Relaxed structures from a DFT study of CH3CH adsorbed on Sc/Si-terminated ScSi(010) (axes c < a < b)

They can include metastable forms and reference structures, such as a clean host or a free molecule. Learned potentials proposed many of the starting structures, and made any amorphous part.

A slab (C2H4Sc32Si32), relaxed in rev-vdW-DF2 with the first 32 atoms held:
70
Lattice="10.8048 0 0 -0.896 10.7675 0 0 0 25" pbc="T T F"
Sc 0.619 0.673 6
Sc 6.022 0.673 6
Sc 3.096 3.365 6
Sc 8.499 3.365 6
Sc 0.171 6.057 6
Sc 5.574 6.057 6
Sc 2.648 8.749 6
Sc 8.051 8.749 6
Si 3.321 0.673 6.562
Si 8.723 0.673 6.562
Si 0.395 3.365 6.562
Si 5.798 3.365 6.562
Si 2.873 6.057 6.562
Si 8.275 6.057 6.562
Si -0.053 8.749 6.562
Si 5.35 8.749 6.562
Si 4.559 2.019 8.182
Si 9.961 2.019 8.182
Si 1.634 4.711 8.182
Si 7.036 4.711 8.182
Si 4.111 7.403 8.182
Si 9.514 7.403 8.182
Si 1.186 10.095 8.182
Si 6.588 10.095 8.182
Sc 1.858 2.019 8.744
Sc 7.26 2.019 8.744
Sc 4.335 4.711 8.744
Sc 9.738 4.711 8.744
Sc 1.41 7.403 8.744
Sc 6.812 7.403 8.744
Sc 3.887 10.095 8.744
Sc 9.289 10.095 8.744
Sc 4.559 2.019 10.937
Sc 9.962 2.019 10.938
Sc 7.052 4.697 10.918
Sc 4.108 7.4 10.946
Sc 9.51 7.404 10.933
Sc 1.169 10.109 10.921
Sc 1.648 4.726 10.961
Sc 6.575 10.08 10.958
Si 1.858 2.039 11.505
Si 7.26 1.999 11.502
Si 4.34 4.707 11.5
Si 9.759 4.716 11.505
Si 1.4 7.405 11.496
Si 6.814 7.396 11.496
Si 3.883 10.098 11.498
Si 9.269 10.092 11.504
Si 5.63 6.005 13.066
Si 2.59 8.801 13.055
Si 6.014 0.639 13.17
Si 0.606 0.685 13.159
Si 3.103 3.401 13.174
Si 8.512 3.353 13.156
Si 0.197 6.065 13.17
Si 8.011 8.74 13.168
Sc 3.303 0.693 13.574
Sc 8.714 0.664 13.597
Sc 5.817 3.348 13.571
Sc 0.402 3.375 13.599
Sc 8.293 6.042 13.572
Sc -0.078 8.761 13.571
Sc 3.007 6.199 13.809
Sc 5.188 8.589 13.852
C 4.197 7.377 15.383
H 2.088 6.616 15.699
H 4.93 6.653 15.796
C 2.908 7.31 16.151
H 2.363 8.269 16.212
H 3.009 6.897 17.169

A slab (C2H4Sc32Si32), relaxed in rev-vdW-DF2 with the first 32 atoms held:
70
Lattice="10.8048 0 0 -0.896 10.7675 0 0 0 25" pbc="T T F"
Sc 0.619 0.673 6
Sc 6.022 0.673 6
Sc 3.096 3.365 6
Sc 8.499 3.365 6
Sc 0.171 6.057 6
Sc 5.574 6.057 6
Sc 2.648 8.749 6
Sc 8.051 8.749 6
Si 3.321 0.673 6.562
Si 8.723 0.673 6.562
Si 0.395 3.365 6.562
Si 5.798 3.365 6.562
Si 2.873 6.057 6.562
Si 8.275 6.057 6.562
Si -0.053 8.749 6.562
Si 5.35 8.749 6.562
Si 4.559 2.019 8.182
Si 9.961 2.019 8.182
Si 1.634 4.711 8.182
Si 7.036 4.711 8.182
Si 4.111 7.403 8.182
Si 9.514 7.403 8.182
Si 1.186 10.095 8.182
Si 6.588 10.095 8.182
Sc 1.858 2.019 8.744
Sc 7.26 2.019 8.744
Sc 4.335 4.711 8.744
Sc 9.738 4.711 8.744
Sc 1.41 7.403 8.744
Sc 6.812 7.403 8.744
Sc 3.887 10.095 8.744
Sc 9.289 10.095 8.744
Sc 4.586 2.025 10.935
Sc 9.96 2.019 10.929
Sc 1.639 4.746 10.935
Sc 7.046 4.702 10.944
Sc 4.102 7.411 10.949
Sc 9.51 7.376 10.935
Sc 1.185 10.096 10.95
Sc 6.554 10.086 10.936
Si 7.27 2.007 11.503
Si 1.883 2.071 11.473
Si 4.342 4.719 11.489
Si 9.75 4.702 11.503
Si 1.402 7.415 11.504
Si 6.804 7.395 11.49
Si 3.874 10.101 11.504
Si 9.24 10.065 11.472
Si 0.602 0.688 12.948
Si 8.506 3.358 13.139
Si 6.029 0.67 13.174
Si 3.116 3.385 13.155
Si 0.174 6.05 13.175
Si 5.574 6.056 13.163
Si 8.033 8.728 13.155
Si 2.639 8.757 13.187
Sc 3.332 0.698 13.562
Sc 8.781 0.657 13.602
Sc 0.417 3.306 13.603
Sc 5.811 3.364 13.575
Sc 8.277 6.044 13.575
Sc 2.869 6.064 13.58
Sc -0.076 8.736 13.562
Sc 5.342 8.751 13.579
C 0.189 1.077 14.733
H 10.194 1.8 15.055
H 0.791 10.51 15.636
C 0.873 0.438 15.944
H 1.35 1.173 16.617
H -0.705 10.602 16.57

A slab (C2H4Sc32Si32), relaxed in rev-vdW-DF2 with the first 32 atoms held:
70
Lattice="10.8048 0 0 -0.896 10.7675 0 0 0 25" pbc="T T F"
Sc 0.619 0.673 6
Sc 6.022 0.673 6
Sc 3.096 3.365 6
Sc 8.499 3.365 6
Sc 0.171 6.057 6
Sc 5.574 6.057 6
Sc 2.648 8.749 6
Sc 8.051 8.749 6
Si 3.321 0.673 6.562
Si 8.723 0.673 6.562
Si 0.395 3.365 6.562
Si 5.798 3.365 6.562
Si 2.873 6.057 6.562
Si 8.275 6.057 6.562
Si -0.053 8.749 6.562
Si 5.35 8.749 6.562
Si 4.559 2.019 8.182
Si 9.961 2.019 8.182
Si 1.634 4.711 8.182
Si 7.036 4.711 8.182
Si 4.111 7.403 8.182
Si 9.514 7.403 8.182
Si 1.186 10.095 8.182
Si 6.588 10.095 8.182
Sc 1.858 2.019 8.744
Sc 7.26 2.019 8.744
Sc 4.335 4.711 8.744
Sc 9.738 4.711 8.744
Sc 1.41 7.403 8.744
Sc 6.812 7.403 8.744
Sc 3.887 10.095 8.744
Sc 9.289 10.095 8.744
Sc 9.973 2.009 10.949
Sc 4.564 2.06 10.937
Sc 1.63 4.677 10.936
Sc 4.112 7.403 10.944
Sc 9.474 7.395 10.937
Sc 1.183 10.098 10.924
Sc 6.622 10.102 10.937
Sc 7.025 4.722 10.951
Si 1.872 2.008 11.511
Si 7.268 2.029 11.49
Si 4.325 4.726 11.512
Si 9.729 4.703 11.49
Si 1.355 7.363 11.457
Si 6.797 7.412 11.512
Si 9.302 10.082 11.511
Si 3.923 10.154 11.457
Si 2.634 8.763 12.886
Si 0.634 0.66 13.158
Si 6.043 0.692 13.154
Si 3.1 3.361 13.182
Si 8.5 3.365 13.165
Si 0.155 6.035 13.155
Si 5.56 6.07 13.193
Si 8.056 8.746 13.183
Sc 3.348 0.605 13.603
Sc 8.736 0.672 13.579
Sc 0.398 3.353 13.579
Sc 5.796 3.373 13.583
Sc 2.844 6.068 13.572
Sc 8.267 6.058 13.583
Sc 0.019 8.727 13.604
Sc 5.338 8.777 13.572
C 2.302 9.072 14.696
H 1.522 9.787 15.072
C 3.057 8.389 15.83
H 2.963 7.276 15.865
H 4.155 8.596 15.864
H 2.69 8.723 16.814

A slab (C2H4Sc32Si32), relaxed in rev-vdW-DF2 with the first 32 atoms held:
70
Lattice="10.8048 0 0 -0.896 10.7675 0 0 0 25" pbc="T T F"
Sc 0.619 0.673 6
Sc 6.022 0.673 6
Sc 3.096 3.365 6
Sc 8.499 3.365 6
Sc 0.171 6.057 6
Sc 5.574 6.057 6
Sc 2.648 8.749 6
Sc 8.051 8.749 6
Si 3.321 0.673 6.562
Si 8.723 0.673 6.562
Si 0.395 3.365 6.562
Si 5.798 3.365 6.562
Si 2.873 6.057 6.562
Si 8.275 6.057 6.562
Si -0.053 8.749 6.562
Si 5.35 8.749 6.562
Si 4.559 2.019 8.182
Si 9.961 2.019 8.182
Si 1.634 4.711 8.182
Si 7.036 4.711 8.182
Si 4.111 7.403 8.182
Si 9.514 7.403 8.182
Si 1.186 10.095 8.182
Si 6.588 10.095 8.182
Sc 1.858 2.019 8.744
Sc 7.26 2.019 8.744
Sc 4.335 4.711 8.744
Sc 9.738 4.711 8.744
Sc 1.41 7.403 8.744
Sc 6.812 7.403 8.744
Sc 3.887 10.095 8.744
Sc 9.289 10.095 8.744
Sc 4.553 2.002 10.931
Sc 9.958 2.043 10.937
Sc 1.617 4.702 10.928
Sc 9.534 7.417 10.925
Sc 1.209 10.092 10.94
Sc 6.603 10.119 10.923
Sc 7.016 4.735 10.983
Sc 4.128 7.385 10.963
Si 1.856 2.014 11.491
Si 7.26 2.034 11.498
Si 4.307 4.69 11.454
Si 9.722 4.729 11.52
Si 1.425 7.402 11.499
Si 6.815 7.41 11.516
Si 3.91 10.079 11.52
Si 9.31 10.116 11.457
Si 0.624 0.677 13.149
Si 3.089 3.359 13.138
Si 8.104 8.805 13.072
Si 6.032 0.669 13.162
Si 8.491 3.385 13.178
Si 0.172 6.066 13.154
Si 5.544 6.055 13.225
Si 2.668 8.74 13.185
Sc 3.321 0.672 13.575
Sc 8.735 0.691 13.559
Sc 0.395 3.363 13.573
Sc 5.776 3.359 13.561
Sc 2.865 6.035 13.563
Sc 5.4 8.71 13.641
Sc -0.04 8.758 13.568
Sc 8.23 6.136 13.687
C 6.465 6.715 15
H 6.702 8.877 15.504
H 5.994 5.881 15.561
C 6.146 7.966 15.839
H 5.056 8.239 15.935
H 6.477 7.833 16.879

A slab (C2H4Sc32Si32), relaxed in rev-vdW-DF2 with the first 32 atoms held:
70
Lattice="10.8048 0 0 -0.896 10.7675 0 0 0 25" pbc="T T F"
Sc 0.619 0.673 6
Sc 6.022 0.673 6
Sc 3.096 3.365 6
Sc 8.499 3.365 6
Sc 0.171 6.057 6
Sc 5.574 6.057 6
Sc 2.648 8.749 6
Sc 8.051 8.749 6
Si 3.321 0.673 6.562
Si 8.723 0.673 6.562
Si 0.395 3.365 6.562
Si 5.798 3.365 6.562
Si 2.873 6.057 6.562
Si 8.275 6.057 6.562
Si -0.053 8.749 6.562
Si 5.35 8.749 6.562
Si 4.559 2.019 8.182
Si 9.961 2.019 8.182
Si 1.634 4.711 8.182
Si 7.036 4.711 8.182
Si 4.111 7.403 8.182
Si 9.514 7.403 8.182
Si 1.186 10.095 8.182
Si 6.588 10.095 8.182
Sc 1.858 2.019 8.744
Sc 7.26 2.019 8.744
Sc 4.335 4.711 8.744
Sc 9.738 4.711 8.744
Sc 1.41 7.403 8.744
Sc 6.812 7.403 8.744
Sc 3.887 10.095 8.744
Sc 9.289 10.095 8.744
Sc 4.542 2.013 10.931
Sc 1.656 4.723 10.927
Sc 4.136 7.399 10.94
Sc 9.524 7.426 10.927
Sc 1.18 10.119 10.94
Sc 6.583 10.077 10.931
Sc 9.949 2.034 10.971
Sc 7.052 4.699 10.971
Si 7.235 1.991 11.445
Si 1.846 2.04 11.52
Si 4.348 4.71 11.504
Si 9.739 4.712 11.522
Si 1.431 7.426 11.456
Si 6.834 7.393 11.521
Si 3.884 10.091 11.494
Si 9.288 10.107 11.504
Si 6.019 0.67 13.136
Si 0.23 6.12 13.064
Si 0.612 0.692 13.179
Si 3.096 3.373 13.169
Si 8.49 3.354 13.194
Si 5.593 6.051 13.179
Si 8.059 8.749 13.169
Si 2.652 8.752 13.151
Sc 3.321 0.672 13.577
Sc 8.706 0.68 13.564
Sc 5.806 3.349 13.564
Sc 2.884 6.065 13.571
Sc 5.349 8.749 13.577
Sc -0.045 8.761 13.571
Sc 0.34 3.411 13.651
Sc 8.325 6.005 13.652
C 9.156 4.084 14.875
H 9.913 4.881 15.092
H 7.834 2.699 15.925
C 8.594 3.471 16.162
H 9.36 2.97 16.783
H 8.094 4.21 16.815
